Relaxed structures from a DFT study of gaseous C2H3; name: vinyl radical

They can include metastable forms and fragments. An ion may have rearranged or come apart. Learned potentials proposed many of the starting structures.

The neutral form of the molecule with SMILES [CH]=C (2 C and 3 H atoms, doublet), relaxed in ωB97X-D3(BJ):
5
pbc="F F F"
C 0.822 -0.254 0.06
C -0.465 -0.051 0.089
H 1.705 0.218 -0.349
H -0.918 0.812 -0.406
H -1.145 -0.725 0.605

The cation of the molecule with SMILES [CH]=C (2 C and 3 H atoms, charge +1, singlet), relaxed in ωB97X-D3(BJ):
5
pbc="F F F"
C 0.757 -0.017 -0.08
C -0.491 0.011 0.05
H 1.835 -0.042 -0.191
H -1.09 0.807 -0.417
H -1.011 -0.76 0.638

The anion of the molecule with SMILES [CH]=C (2 C and 3 H atoms, charge -1, singlet), relaxed in ωB97X-D3(BJ):
5
pbc="F F F"
C 0.922 -0.336 0.228
C -0.4 -0.119 0.044
H 1.482 0.526 -0.207
H -0.846 0.764 -0.455
H -1.158 -0.836 0.391

The neutral form of the molecule with SMILES [C]=C (2 C and 2 H atoms, singlet), relaxed in ωB97X-D3(BJ):
4
pbc="F F F"
C 1.234 -0.14 -0.011
C -0.05 0.007 0
H -0.505 0.89 -0.444
H -0.678 -0.756 0.455

The cation of the molecule with SMILES [C]=C (2 C and 2 H atoms, charge +1, doublet), relaxed in ωB97X-D3(BJ):
4
pbc="F F F"
C 1.297 -0.146 -0.011
C -0.072 -0.011 -0.037
H -0.521 0.922 -0.412
H -0.704 -0.765 0.46

The anion of the molecule with SMILES [C]=C (2 C and 2 H atoms, charge -1, doublet), relaxed in ωB97X-D3(BJ):
4
pbc="F F F"
C 1.291 -0.179 -0.11
C -0.027 0.004 0.002
H -0.558 0.895 -0.385
H -0.707 -0.72 0.493
